Relaxed point defects in YMoN3 (C2/c)

Each is one defect in a periodic cell, named by the atoms that it adds and removes. Nearby atoms may have rearranged, and its site needn't be the most stable one. Unless it was free, the lattice is the bulk crystal's, which may come from another functional.

One Y vacancy (Mo16N48Y15, charge -3), loosely relaxed in r2SCAN:
79
Lattice="-10.9265 0 -0.0175 -2.2058 9.3969 5.7953 2.2058 9.3969 -5.7953" pbc="T T T"
N -4.906 9.381 -5.505
N -7.851 8.35 -4.915
Mo -1.49 8.518 -4.428
Y -3.809 11.286 -4.358
Mo -6.131 8.518 -4.285
Y 1.653 10.209 -4.347
N -5.492 6.951 -3.814
N 0.231 8.348 -3.797
N -0.007 11.673 -3.795
N -2.715 9.379 -3.206
N -0.549 4.785 -2.651
N -6.006 9.408 -2.629
N -0.582 14.086 -2.583
N -3.529 5.709 -2.064
N -8.711 7.116 -2.038
N -8.944 10.42 -2.028
N -3.238 11.823 -2.013
N -3.491 15.143 -2.017
Mo -8.058 5.552 -1.548
Y -4.875 7.505 -1.461
Mo -2.585 10.261 -1.542
Y -10.341 12.247 -1.479
Y -4.951 13.274 -1.49
Mo -8.025 15.009 -1.53
Y 0.511 2.85 -1.437
Y -4.873 3.878 -1.429
Mo -1.799 5.609 -1.389
Y 0.525 8.522 -1.406
Mo -7.226 10.238 -1.375
Mo -1.768 14.949 -1.373
N -1.309 7.24 -1.091
N -6.585 2.427 -0.907
N -6.335 5.745 -0.903
N -0.871 10.462 -0.893
N -6.592 11.802 -0.887
N -6.295 15.104 -0.854
N -1.114 16.513 -0.879
N -9.241 4.685 -0.338
N -3.821 9.455 -0.302
N -9.275 14.179 -0.271
N -1.747 4.533 0.149
N -7.057 9.351 0.268
N -1.64 14.061 0.28
N -9.945 8.516 0.808
N -9.822 2.279 0.88
N -4.594 3.642 0.886
N -4.319 6.946 0.861
N -9.838 11.703 0.851
N -4.583 13.024 0.868
N -4.334 16.348 0.895
Mo -9.164 13.244 1.345
Mo -9.182 3.848 1.371
Y -6.015 5.538 1.437
Mo -3.718 8.55 1.357
Y -0.553 10.151 1.449
Y -6.014 11.25 1.438
Y -6.016 14.877 1.439
Y -0.552 15.951 1.448
Mo -2.847 3.848 1.506
Mo -8.312 8.55 1.523
Mo -2.866 13.245 1.53
N -7.435 3.641 1.991
N -7.711 6.945 2.015
N -2.195 11.705 2.028
N -7.447 13.023 2.007
N -2.086 8.516 2.072
N -4.975 9.348 2.61
N -10.39 14.06 2.594
N -10.281 4.543 2.724
N -8.211 9.455 3.181
N -11.16 10.466 3.773
N -5.439 11.801 3.763
N -10.721 7.245 3.973
Y -7.157 7.506 4.337
Y -12.557 8.525 4.286
Mo -4.806 10.237 4.252
Mo -9.447 10.262 4.421
N -3.09 10.419 4.907
N -6.026 9.407 5.507

One Y vacancy (Mo16N48Y15, charge -2, atomic moments summing to 0.7 μB), loosely relaxed in r2SCAN:
79
Lattice="-10.9265 0 -0.0175 -2.2058 9.3969 5.7953 2.2058 9.3969 -5.7953" pbc="T T T"
N -4.903 9.371 -5.516
N -7.848 8.347 -4.915
Mo -1.492 8.522 -4.427
Y -3.809 11.273 -4.356
Mo -6.128 8.522 -4.284
Y 1.653 10.208 -4.348
N -5.488 6.957 -3.803
N 0.229 8.346 -3.798
N -0.008 11.671 -3.793
N -2.716 9.369 -3.196
N -0.548 4.785 -2.648
N -6.003 9.417 -2.634
N -0.586 14.084 -2.587
N -3.517 5.712 -2.053
N -8.712 7.116 -2.033
N -8.943 10.423 -2.029
N -3.245 11.816 -2.017
N -3.494 15.148 -2.022
Mo -8.053 5.553 -1.547
Y -4.882 7.512 -1.467
Mo -2.59 10.259 -1.537
Y -10.345 12.248 -1.476
Y -4.944 13.273 -1.482
Mo -8.035 15.002 -1.536
Y 0.516 2.851 -1.44
Y -4.881 3.875 -1.438
Mo -1.79 5.604 -1.381
Y 0.525 8.54 -1.431
Mo -7.225 10.241 -1.379
Mo -1.772 14.951 -1.373
N -1.29 7.239 -1.061
N -6.578 2.419 -0.901
N -6.331 5.75 -0.898
N -0.876 10.465 -0.893
N -6.594 11.803 -0.888
N -6.307 15.108 -0.865
N -1.113 16.513 -0.884
N -9.238 4.684 -0.334
N -3.827 9.451 -0.288
N -9.277 14.179 -0.271
N -1.727 4.542 0.156
N -7.06 9.345 0.264
N -1.649 14.059 0.278
N -9.958 8.517 0.811
N -9.823 11.695 0.846
N -9.82 2.275 0.877
N -4.588 3.642 0.886
N -4.307 6.936 0.874
N -4.586 13.031 0.871
N -4.337 16.354 0.886
Mo -9.159 13.243 1.345
Mo -9.182 3.844 1.365
Y -6.014 5.516 1.438
Mo -3.717 8.546 1.366
Y -0.554 10.185 1.448
Y -6.014 11.248 1.438
Y -6.016 14.885 1.438
Y -0.552 15.947 1.447
Mo -2.848 3.844 1.511
Mo -8.313 8.547 1.513
Mo -2.872 13.245 1.531
N -7.441 3.641 1.99
N -7.723 6.937 2.002
N -2.211 11.697 2.032
N -7.444 13.03 2.005
N -2.075 8.517 2.068
N -4.973 9.342 2.614
N -10.381 14.059 2.597
N -10.3 4.549 2.718
N -8.206 9.45 3.167
N -11.156 10.468 3.771
N -5.437 11.802 3.764
N -10.739 7.241 3.943
Y -7.15 7.512 4.345
Y -12.555 8.54 4.308
Mo -4.807 10.239 4.256
Mo -9.442 10.26 4.415
N -3.09 10.422 4.907
N -6.029 9.417 5.512

One interstitial N atom (Mo16N49Y16, charge +1), loosely relaxed in r2SCAN:
81
Lattice="-10.9265 0 -0.0175 -2.2058 9.3969 5.7953 2.2058 9.3969 -5.7953" pbc="T T T"
N -4.957 9.408 -5.448
N -7.899 8.365 -4.896
Y 1.467 10.211 -4.523
Mo -1.552 8.51 -4.408
Y -3.737 11.251 -4.373
Mo -6.171 8.504 -4.227
N -5.498 6.921 -3.849
N 0.16 8.331 -3.768
N -0.043 11.751 -3.611
N -2.772 9.267 -3.105
N -0.465 4.809 -2.705
N -6.025 9.265 -2.531
N -8.812 10.182 -2.294
N -3.447 5.659 -2.089
N -3.479 15.225 -2.093
N -8.735 7.119 -2.013
N -3.074 11.849 -2.02
Mo -8.032 5.566 -1.565
Mo -8.051 14.937 -1.58
Y 0.53 2.848 -1.461
Y -4.913 3.841 -1.516
Y -4.795 7.491 -1.51
Mo -2.606 10.233 -1.498
N -8.893 11.135 -1.469
Y -4.786 13.338 -1.518
Mo -1.772 15.107 -1.45
Mo -1.747 5.494 -1.429
Y 0.414 8.44 -1.447
Mo -7.081 10.245 -1.201
Y 0.02 12.459 -1.229
N -6.577 2.413 -0.898
N -6.304 5.754 -0.945
N -6.225 11.733 -0.926
N -6.328 15.107 -0.945
N -1.215 7.069 -0.847
N -0.89 10.334 -0.85
N -1.226 16.655 -0.842
N -9.218 4.656 -0.334
N -9.289 14.115 -0.325
N -3.844 9.491 -0.216
N -1.565 14.009 0.1
N -1.593 4.519 0.179
N -7.102 9.46 0.441
N -4.541 3.651 0.829
N -4.303 6.951 0.825
N -4.495 13.123 0.838
N -4.362 16.362 0.822
N -9.876 2.249 0.914
N -10.071 8.315 0.852
N -9.928 11.705 0.916
Mo -9.135 3.792 1.334
Mo -9.143 13.225 1.323
Y -6.003 5.512 1.365
Mo -3.714 8.507 1.382
Y -5.81 11.291 1.438
Y -6.022 14.885 1.376
Y -11.476 15.975 1.438
Mo -2.843 3.862 1.498
Y -0.605 6.517 1.464
Y -11.489 10.152 1.477
Mo -2.785 13.266 1.454
Mo -8.377 8.506 1.57
N -7.412 12.976 1.928
N -7.402 3.607 1.98
N -7.702 6.945 1.968
N -2.006 8.325 2.04
N -2.225 11.688 1.972
N -10.33 4.697 2.544
N -4.96 9.292 2.645
N -10.332 14.105 2.569
N -2.772 4.959 3.048
N -8.316 9.325 3.249
N -5.408 11.812 3.736
N -10.903 7.11 3.761
N -11.192 10.447 3.8
Y -7.134 7.536 4.335
Y -12.567 8.558 4.348
Mo -4.834 10.24 4.255
Mo -9.485 10.253 4.475
N -3.103 10.444 4.835
N -6.037 9.522 5.598

One interstitial N atom (Mo16N49Y16, charge +3), loosely relaxed in r2SCAN:
81
Lattice="-10.9265 0 -0.0175 -2.2058 9.3969 5.7953 2.2058 9.3969 -5.7953" pbc="T T T"
N -4.935 9.38 -5.413
N -7.889 8.271 -4.859
Y 1.562 10.056 -4.373
Mo -1.547 8.531 -4.341
Y -3.79 11.243 -4.326
Mo -6.163 8.494 -4.217
N -5.485 6.938 -3.773
N 0.066 11.732 -3.84
N 0.149 8.321 -3.689
N -2.71 9.363 -3.008
N -0.371 14.286 -2.771
N -0.525 4.824 -2.709
N -5.992 9.378 -2.563
N -3.493 5.7 -2.054
N -8.952 10.311 -2.084
Y -9.508 12.553 -2.147
N -3.41 15.057 -2.067
N -8.735 7.048 -1.987
N -3.26 11.805 -1.927
Mo -8.031 5.5 -1.58
Mo -7.923 15.224 -1.555
Y -4.928 3.834 -1.454
Y -4.866 7.518 -1.456
Y -4.969 13.315 -1.464
Y 0.366 2.853 -1.393
Mo -1.768 5.601 -1.435
Y -10.342 8.51 -1.385
Mo -7.261 10.223 -1.384
Mo -2.641 10.293 -1.411
Mo -1.699 14.895 -1.424
N -6.8 11.899 -1.015
N -6.34 5.731 -0.923
N -1.225 7.184 -0.858
N -6.225 15.296 -0.913
N -6.588 2.403 -0.833
N -1.203 16.472 -0.834
N -0.845 10.549 -0.596
N -0.001 11.58 -0.5
N -9.221 4.618 -0.364
N -9.118 14.31 -0.29
N -3.886 9.524 -0.164
N -1.621 4.613 0.157
N -1.687 13.99 0.228
N -7.187 9.417 0.311
N -10.208 11.65 0.58
N -4.631 13.03 0.849
N -4.583 3.64 0.876
N -4.332 6.96 0.859
N -10.101 8.321 0.931
N -4.325 16.372 0.908
N -9.995 2.361 1.118
Mo -9.205 13.279 1.215
Mo -9.147 3.872 1.365
Y -6.025 5.497 1.42
Mo -3.786 8.514 1.439
Y -5.989 11.21 1.424
Y -6.003 14.927 1.426
Mo -2.853 3.868 1.457
Y -0.724 6.554 1.465
Mo -2.896 13.212 1.494
Y -0.724 15.892 1.48
Mo -8.373 8.52 1.57
Y -11.536 10.053 1.761
N -7.597 12.958 1.92
N -7.444 3.617 2.008
N -7.661 6.979 2.035
N -2.257 11.664 2.047
N -2.084 8.321 2.121
N -10.316 14.078 2.459
N -10.305 4.848 2.625
N -5.054 9.222 2.726
N -8.312 9.454 3.187
N -5.455 11.804 3.709
N -10.778 7.381 3.778
N -11.226 10.504 3.949
Y -6.909 7.578 4.293
Mo -4.859 10.252 4.3
Y -1.717 8.514 4.471
Mo -9.482 10.248 4.521
N -3.138 10.391 4.928
N -6.03 9.495 5.626

One interstitial N atom (Mo16N49Y16, charge -1), loosely relaxed in r2SCAN:
81
Lattice="-10.9265 0 -0.0175 -2.2058 9.3969 5.7953 2.2058 9.3969 -5.7953" pbc="T T T"
N -4.911 9.309 -5.536
N -7.872 8.35 -4.943
Mo -1.484 8.542 -4.433
Y 1.654 10.24 -4.378
Mo -6.163 8.526 -4.288
Y -3.861 11.25 -4.326
N -5.567 6.957 -3.769
N 0.222 8.374 -3.778
N -0.016 11.688 -3.765
N -2.71 9.381 -3.191
N -6.008 9.467 -2.66
N -0.589 4.688 -2.552
N -0.554 14.136 -2.585
N -8.688 7.091 -2.095
N -3.469 15.159 -2.075
N -3.519 5.782 -2.025
N -8.932 10.466 -2.049
N -3.208 11.822 -2.009
Mo -7.9 15.004 -1.605
Y -10.235 2.867 -1.507
Mo -8.108 5.539 -1.472
Y -10.339 8.577 -1.482
Mo -2.562 10.259 -1.541
Y -10.354 12.29 -1.454
Y -4.938 3.886 -1.436
Mo -1.809 5.576 -1.358
Y -4.962 7.536 -1.45
Mo -7.222 10.29 -1.397
Y -4.848 13.276 -1.395
Mo -1.795 14.993 -1.35
N -6.607 2.395 -0.856
N -6.367 5.727 -0.872
N -1.114 7.129 -0.904
N -0.841 10.459 -0.895
N -6.593 11.85 -0.89
N -6.19 15.172 -0.934
N -1.21 16.581 -0.888
N -3.785 9.41 -0.307
N -8.959 14.138 -0.3
N -9.339 4.841 -0.193
N -7.13 9.351 0.235
N -10.206 14.351 0.165
N -1.725 4.71 0.305
N -1.941 14.115 0.299
N -9.77 2.263 0.819
N -4.615 3.63 0.914
N -4.374 6.983 0.874
N -10.047 8.336 0.861
N -9.714 11.566 0.883
N -4.696 13.007 0.947
N -4.354 16.38 0.9
Mo -9.166 3.83 1.385
Y -6.033 5.497 1.444
Y -11.46 6.529 1.402
Mo -3.707 8.535 1.351
Y -0.575 10.181 1.437
Y -6.097 14.921 1.424
Mo -8.335 8.539 1.509
Y -6.163 11.285 1.496
Mo -9.289 13.141 1.484
Y -0.584 15.895 1.468
Mo -2.9 3.842 1.562
Mo -2.979 13.201 1.59
N -7.693 6.982 1.994
N -1.989 8.314 2.003
N -2.241 11.645 1.983
N -7.45 3.655 2.055
N -7.506 13.099 2.087
N -10.397 4.637 2.558
N -4.931 9.378 2.597
N -10.527 13.766 2.889
N -8.173 9.463 3.15
N -11.124 10.398 3.733
N -10.857 7.131 3.765
N -5.459 11.838 3.796
Mo -4.772 10.284 4.244
Y -7.025 7.564 4.312
Y -1.665 8.561 4.338
Mo -9.422 10.229 4.418
N -3.048 10.479 4.867
N -5.972 9.44 5.504

One interstitial N atom (Mo16N49Y16, charge -3), loosely relaxed in r2SCAN:
81
Lattice="-10.9265 0 -0.0175 -2.2058 9.3969 5.7953 2.2058 9.3969 -5.7953" pbc="T T T"
N -4.91 9.463 -5.492
N -7.813 8.517 -4.903
Mo -1.534 8.623 -4.407
Y -3.748 11.312 -4.398
Y 1.614 10.314 -4.277
Mo -6.102 8.594 -4.248
N -5.457 6.997 -3.846
N 0.195 8.436 -3.76
N -0.125 11.637 -3.708
N -2.813 9.291 -3.143
N -0.652 14.158 -2.695
N -0.648 4.645 -2.589
N -6.024 9.416 -2.57
N -3.48 5.735 -2.056
N -3.312 11.76 -2.13
N -8.652 7.178 -1.97
N -8.97 10.47 -1.979
N -3.475 15.212 -1.956
Mo -7.997 5.596 -1.567
Mo -8.036 14.983 -1.586
Y -4.894 3.919 -1.48
Y -4.849 7.522 -1.482
Mo -2.679 10.235 -1.53
Y -4.894 13.296 -1.499
Y 0.421 2.873 -1.447
Mo -1.738 5.498 -1.395
Y 0.516 8.575 -1.412
Y 0.27 12.286 -1.409
Mo -7.263 10.288 -1.35
Mo -1.838 14.927 -1.051
N -6.588 2.492 -0.948
N -6.293 5.788 -0.88
N -1.072 7.075 -0.858
N -0.967 10.308 -0.886
N -6.587 11.855 -0.93
N -6.329 15.165 -0.911
N -0.793 16.357 -0.91
N -9.234 4.715 -0.386
N -9.242 14.076 -0.379
N -1.589 13.021 -0.278
N -3.907 9.489 -0.231
N -1.601 4.595 0.277
N -7.147 9.435 0.325
N -4.595 3.695 0.818
N -4.269 6.979 0.849
N -4.54 13.027 0.771
N -2.24 15.029 0.824
N -9.823 2.329 0.896
N -10.076 8.359 0.91
N -9.798 11.674 0.923
N -4.449 16.521 0.86
Mo -9.123 3.885 1.295
Mo -9.111 13.238 1.298
Mo -2.742 13.171 1.268
Y -0.64 6.58 1.426
Mo -3.711 8.552 1.392
Y -5.923 11.286 1.397
Y -5.937 14.894 1.435
Mo -2.876 3.847 1.539
Y -5.912 5.547 1.505
Mo -8.357 8.55 1.541
Y -0.621 10.307 1.462
Y -11.394 16.123 1.489
N -7.408 3.688 1.951
N -7.66 6.993 1.976
N -1.995 8.416 2.03
N -7.389 13.042 1.952
N -2.245 11.667 2.163
N -10.314 4.783 2.511
N -10.278 14.168 2.541
N -4.951 9.308 2.668
N -8.248 9.418 3.203
N -5.421 11.847 3.735
N -10.901 7.159 3.8
N -11.153 10.5 3.794
Y -7.123 7.565 4.345
Mo -4.834 10.284 4.279
Y -12.556 8.633 4.363
Mo -9.449 10.316 4.423
N -3.135 10.428 4.962
N -6.086 9.552 5.539

One interstitial N atom (Mo16N49Y16, charge +2, atomic moments summing to 0.8 μB), loosely relaxed in r2SCAN:
81
Lattice="-10.9265 0 -0.0175 -2.2058 9.3969 5.7953 2.2058 9.3969 -5.7953" pbc="T T T"
N -4.939 9.373 -5.425
N -7.886 8.282 -4.87
Y 1.566 10.073 -4.373
Mo -1.55 8.528 -4.338
Y -3.782 11.233 -4.326
Mo -6.162 8.495 -4.22
N -5.488 6.938 -3.775
N 0.075 11.737 -3.819
N 0.153 8.324 -3.692
N -2.732 9.334 -3.024
N -0.385 14.291 -2.753
N -0.537 4.817 -2.683
N -5.989 9.375 -2.565
N -3.497 5.697 -2.054
N -8.936 10.306 -2.092
Y -9.537 12.537 -2.06
N -3.414 15.064 -2.066
N -8.74 7.059 -1.994
N -3.232 11.806 -1.941
Mo -8.037 5.51 -1.584
Y -4.938 3.834 -1.464
Y -4.861 7.516 -1.454
Y -4.951 13.299 -1.463
Mo -7.93 15.198 -1.55
Y 0.4 2.86 -1.395
Mo -1.776 5.597 -1.419
Y -10.361 8.534 -1.384
Mo -7.254 10.22 -1.383
Mo -2.639 10.282 -1.409
Mo -1.703 14.915 -1.412
N -6.786 11.892 -1.013
N -6.335 5.729 -0.925
N -1.223 7.179 -0.852
N -6.225 15.27 -0.917
N -6.584 2.394 -0.831
N -1.197 16.497 -0.848
N -0.866 10.506 -0.637
N -0.1 11.645 -0.527
N -9.224 4.634 -0.346
N -9.118 14.313 -0.279
N -3.9 9.516 -0.16
N -1.624 4.621 0.179
N -7.182 9.405 0.312
N -1.706 14.041 0.256
N -10.159 11.684 0.517
N -4.576 3.635 0.879
N -4.321 6.956 0.867
N -10.092 8.316 0.934
N -4.635 13.028 0.857
N -4.343 16.37 0.908
N -9.965 2.339 1.069
Mo -9.23 13.244 1.218
Mo -9.15 3.86 1.366
Y -6.021 5.492 1.414
Mo -3.774 8.517 1.439
Y -6.008 11.211 1.435
Y -6.024 14.91 1.421
Mo -2.85 3.869 1.477
Y -0.711 6.563 1.472
Mo -2.903 13.227 1.509
Y -0.7 15.906 1.488
Mo -8.367 8.512 1.571
Y -11.514 10.111 1.694
N -7.608 12.924 1.94
N -7.442 3.611 2.009
N -7.659 6.969 2.03
N -2.059 8.352 2.105
N -2.254 11.681 2.053
N -10.347 14.065 2.492
N -10.324 4.82 2.628
N -5.043 9.224 2.728
N -8.288 9.443 3.194
N -5.457 11.803 3.717
N -10.782 7.358 3.783
N -11.209 10.502 3.912
Y -6.919 7.569 4.3
Mo -4.856 10.252 4.302
Y -1.701 8.538 4.448
Mo -9.473 10.243 4.509
N -3.132 10.405 4.923
N -6.031 9.498 5.628

One interstitial N atom (Mo16N49Y16, charge -2, atomic moments summing to 0.7 μB), loosely relaxed in r2SCAN:
81
Lattice="-10.9265 0 -0.0175 -2.2058 9.3969 5.7953 2.2058 9.3969 -5.7953" pbc="T T T"
N -4.876 9.439 -5.512
N -7.792 8.532 -4.941
Mo -1.495 8.576 -4.419
Y -3.749 11.293 -4.384
Mo -6.092 8.61 -4.265
Y 1.618 10.31 -4.304
N -5.49 7.007 -3.823
N 0.235 8.405 -3.78
N -0.11 11.665 -3.719
N -2.759 9.295 -3.156
N -0.63 14.185 -2.662
N -0.662 4.631 -2.611
N -6.012 9.461 -2.601
N -3.294 11.765 -2.099
N -3.491 5.758 -2.037
N -8.642 7.177 -1.991
N -8.971 10.469 -1.995
N -3.502 15.177 -1.965
Mo -8.06 14.987 -1.561
Y 0.463 2.864 -1.46
Y -4.902 3.92 -1.467
Mo -8.02 5.593 -1.537
Y -4.895 7.541 -1.464
Mo -2.653 10.228 -1.534
Y -4.913 13.281 -1.482
Mo -1.76 5.519 -1.388
Y 0.534 8.581 -1.438
Mo -7.263 10.293 -1.364
Y 0.315 12.301 -1.383
Mo -1.817 14.953 -1.194
N -6.587 2.484 -0.93
N -6.313 5.777 -0.861
N -1.083 7.084 -0.884
N -0.943 10.348 -0.879
N -6.616 11.861 -0.905
N -6.348 15.172 -0.9
N -0.983 16.497 -0.943
N -9.272 4.75 -0.34
N -3.884 9.461 -0.256
N -9.282 14.138 -0.318
N -1.552 13.117 -0.222
N -1.627 4.621 0.274
N -7.133 9.403 0.294
N -4.592 3.691 0.846
N -4.592 13.033 0.809
N -2.031 14.878 0.771
N -9.824 2.327 0.874
N -4.296 6.979 0.865
N -10.061 8.354 0.886
N -9.77 11.667 0.914
N -4.387 16.451 0.861
Mo -9.141 3.879 1.321
Mo -9.129 13.241 1.332
Y -0.598 6.579 1.426
Mo -3.704 8.548 1.382
Y -5.985 11.279 1.423
Mo -2.837 13.168 1.393
Y -5.982 14.922 1.436
Mo -2.881 3.861 1.547
Y -5.954 5.541 1.493
Mo -8.346 8.548 1.528
Y -0.577 10.272 1.455
Y -11.298 16.113 1.467
N -7.423 3.672 1.966
N -7.676 6.989 1.993
N -1.98 8.392 2.005
N -7.409 13.066 1.981
N -2.263 11.616 2.087
N -10.342 4.745 2.556
N -4.942 9.331 2.648
N -10.299 14.125 2.598
N -8.234 9.441 3.18
N -10.914 7.158 3.784
N -11.151 10.5 3.784
N -5.449 11.836 3.755
Y -7.122 7.56 4.346
Y -12.579 8.635 4.332
Mo -4.824 10.279 4.272
Mo -9.438 10.313 4.416
N -3.12 10.46 4.939
N -6.057 9.508 5.536

One interstitial Y atom (Mo16N48Y17, charge +3), loosely relaxed in r2SCAN:
81
Lattice="-10.9265 0 -0.0175 -2.2058 9.3969 5.7953 2.2058 9.3969 -5.7953" pbc="T T T"
N -4.85 9.217 -5.633
N -7.822 8.423 -4.937
Mo -1.515 8.471 -4.413
Y 1.534 10.17 -4.416
Mo -6.081 8.496 -4.327
Y -3.848 11.167 -4.319
N -5.584 6.904 -3.77
N 0.213 8.316 -3.763
N 0.132 11.801 -3.361
N -2.797 9.25 -3.193
N -5.795 9.463 -2.73
N -0.646 4.505 -2.465
N -0.762 14.225 -2.401
N -8.75 10.146 -2.133
N -3.518 5.659 -1.968
N -8.644 7.066 -2.038
N -3.628 15.25 -2.018
N -3.141 11.755 -1.792
Y -9.035 12.375 -1.812
Mo -8.048 5.499 -1.543
Y 0.551 8.511 -1.476
Mo -2.729 10.019 -1.492
Mo -7.082 10.082 -1.459
Mo -7.963 15.235 -1.481
Y -10.302 2.853 -1.384
Y -4.917 3.78 -1.39
Y -4.967 7.415 -1.441
Y -4.952 13.26 -1.41
Mo -1.824 5.446 -1.255
Mo -1.943 15.28 -1.339
N -6.81 11.813 -1.032
N -6.349 5.644 -0.858
N -1.096 6.992 -0.881
N -1.275 16.841 -0.877
N -6.613 2.374 -0.794
N -1.065 10.111 -0.815
Y -1.083 12.409 -0.787
N -6.27 15.207 -0.837
N -3.963 9.247 -0.266
N -9.255 4.738 -0.241
N -9.144 14.428 -0.213
N -6.987 9.201 0.198
N -1.887 14.33 0.314
N -9.974 11.876 0.413
N -1.708 4.665 0.474
N -10 8.351 0.8
N -4.698 12.998 0.92
N -4.347 16.309 0.902
N -9.912 2.36 1.042
N -4.522 3.523 1.003
N -4.263 6.818 1.002
Mo -9.234 13.291 1.292
Mo -9.138 3.886 1.427
Y -11.438 6.602 1.426
Mo -3.706 8.428 1.408
Y -11.401 16.035 1.438
Y -6.043 5.474 1.477
Mo -8.286 8.495 1.451
Y -11.353 10.12 1.473
Y -6.112 11.175 1.489
N -2.068 11.794 1.514
Y -6.075 14.888 1.492
Mo -2.988 13.294 1.556
Mo -2.878 3.856 1.748
N -7.757 6.931 2.024
N -1.947 8.365 2.01
N -7.594 12.955 2.013
N -7.432 3.601 2.064
N -4.939 9.281 2.634
N -10.451 13.99 2.581
N -10.319 4.761 2.736
N -8.21 9.566 3.015
N -10.702 7.409 3.732
N -11.139 10.508 3.747
N -5.488 11.748 3.728
Y -12.562 8.642 4.32
Mo -4.796 10.223 4.254
Y -7.188 7.632 4.36
Mo -9.417 10.245 4.382
N -3.073 10.524 4.874
N -5.996 9.458 5.576

One interstitial Y atom (Mo16N48Y17, charge +2, atomic moments summing to 0.8 μB), loosely relaxed in r2SCAN:
81
Lattice="-10.9265 0 -0.0175 -2.2058 9.3969 5.7953 2.2058 9.3969 -5.7953" pbc="T T T"
N -4.837 9.222 -5.622
N -7.799 8.404 -4.932
Mo -1.513 8.484 -4.423
Y 1.565 10.148 -4.439
Mo -6.07 8.498 -4.317
Y -3.85 11.186 -4.324
N -5.571 6.908 -3.759
N 0.212 8.316 -3.773
N 0.199 11.757 -3.502
N -2.781 9.294 -3.211
N -5.811 9.471 -2.717
N -0.661 4.53 -2.438
N -0.673 14.136 -2.356
N -8.775 10.159 -2.135
N -3.538 5.674 -1.963
N -8.662 7.066 -2.038
N -3.609 15.232 -2.042
N -3.144 11.772 -1.765
Y -9.139 12.385 -1.843
Mo -8.057 5.5 -1.554
Y 0.54 8.518 -1.478
Mo -2.717 10.038 -1.497
Mo -7.105 10.118 -1.46
Mo -7.953 15.21 -1.5
Y -10.304 2.842 -1.449
Y -4.904 3.79 -1.374
Y -4.982 7.422 -1.428
Y -4.951 13.263 -1.408
Mo -1.917 15.25 -1.356
Mo -1.838 5.472 -1.236
N -6.838 11.845 -1.038
N -6.358 5.644 -0.864
N -1.101 7.027 -0.875
N -6.602 2.376 -0.799
N -1.056 10.136 -0.808
N -6.263 15.198 -0.844
N -1.197 16.784 -0.842
Y -1.135 12.441 -0.639
N -9.259 4.719 -0.263
N -3.951 9.257 -0.27
N -9.139 14.432 -0.223
N -6.999 9.232 0.198
N -1.957 14.356 0.349
N -9.982 11.883 0.437
N -1.739 4.702 0.472
N -9.998 8.352 0.804
N -4.705 12.989 0.929
N -4.367 16.325 0.909
N -9.886 2.329 1.003
N -4.548 3.533 1.015
N -4.291 6.835 0.986
Mo -9.22 13.3 1.286
Mo -9.148 3.862 1.406
Y -11.452 6.594 1.414
Mo -3.708 8.434 1.4
Y -11.419 16.029 1.422
Y -6.052 5.463 1.47
Mo -8.285 8.499 1.45
Y -11.361 10.121 1.484
Y -6.121 11.185 1.493
Y -6.076 14.888 1.5
N -2.033 11.808 1.627
Mo -3.007 13.313 1.591
Mo -2.878 3.828 1.762
N -7.749 6.933 2.014
N -1.954 8.351 2.016
N -7.585 12.961 2.025
N -7.445 3.598 2.065
N -4.943 9.284 2.623
N -10.449 13.998 2.565
N -10.334 4.738 2.716
N -8.197 9.556 3.022
N -10.688 7.387 3.72
N -5.479 11.752 3.731
N -11.118 10.488 3.754
Mo -4.787 10.221 4.242
Y -7.169 7.613 4.347
Y -12.545 8.613 4.321
Mo -9.401 10.238 4.387
N -3.058 10.499 4.848
N -5.985 9.437 5.547

One interstitial Mo atom (Mo17N48Y16, charge +6), loosely relaxed in r2SCAN:
81
Lattice="-10.9265 0 -0.0175 -2.2058 9.3969 5.7953 2.2058 9.3969 -5.7953" pbc="T T T"
N -4.945 9.681 -5.279
N -7.869 8.307 -4.82
N -7.41 11.262 -4.561
Y -3.372 11.289 -4.436
N -5.503 6.901 -4.266
Mo -1.632 8.518 -4.269
Mo -6.494 9.615 -4.305
Y 1.32 10.27 -4.201
N -0.304 11.696 -3.687
N 0.063 8.471 -3.589
N -0.443 4.793 -2.866
N -2.898 9.068 -2.928
N -6.141 9.367 -2.554
N -3.404 5.734 -2.152
N -3.118 11.763 -2.147
N -3.338 15.098 -2.139
N -8.895 6.968 -1.853
N -9.097 10.499 -1.928
Mo -7.993 5.505 -1.733
Y -4.765 13.192 -1.55
Mo -7.816 14.882 -1.646
Y 0.286 2.757 -1.465
Y -4.823 3.912 -1.543
Mo -1.697 5.489 -1.504
Y -4.717 7.62 -1.547
Mo -1.66 14.891 -1.451
Mo -2.682 10.216 -1.42
Y -10.407 8.609 -1.27
Mo -7.367 10.33 -1.29
Y 0.278 12.209 -1.35
N -8.717 16.46 -1.314
N -6.582 2.511 -1.067
N -6.333 5.874 -1.097
N -6.611 11.876 -0.971
N -6.155 15.087 -1.012
N -1.135 7.019 -0.875
N -0.99 10.355 -0.744
N -1.106 16.362 -0.624
N -9.061 4.335 -0.461
N -8.96 13.988 -0.385
N -3.957 9.629 -0.095
N -3.972 0.239 -0.015
N -1.625 13.696 0.035
N -1.54 4.433 0.075
N -7.278 9.491 0.366
N -4.289 7.022 0.72
Mo -9.15 16.048 0.674
N -4.514 3.845 0.768
N -4.539 12.97 0.777
N -4.098 16.295 0.863
N -10.145 8.265 1.038
N -9.898 11.662 0.976
Mo -9.013 3.709 1.274
Y -5.995 5.628 1.309
Mo -9.034 13.149 1.304
Y -5.819 14.812 1.343
Mo -2.824 3.9 1.442
Y -0.742 6.498 1.381
Mo -3.773 8.53 1.445
Y -5.898 11.173 1.417
Mo -2.826 13.047 1.393
Mo -8.412 8.533 1.634
Y -11.519 10.156 1.565
Y -1.329 15.821 1.668
N -7.348 3.687 1.87
N -7.646 7.01 2.038
N -7.355 12.959 1.969
N -2.058 8.294 2.094
N -2.374 11.51 2.12
N -10.087 14.654 2.067
N -10.14 4.859 2.369
N -4.981 9.114 2.871
N -2.567 4.946 3.012
N -8.298 9.352 3.321
N -5.372 11.788 3.734
N -11.246 10.418 3.932
Y -6.872 7.535 4.272
Y -1.886 8.582 4.353
Mo -4.921 10.238 4.401
Mo -9.479 10.323 4.479
N -3.203 10.379 5.068
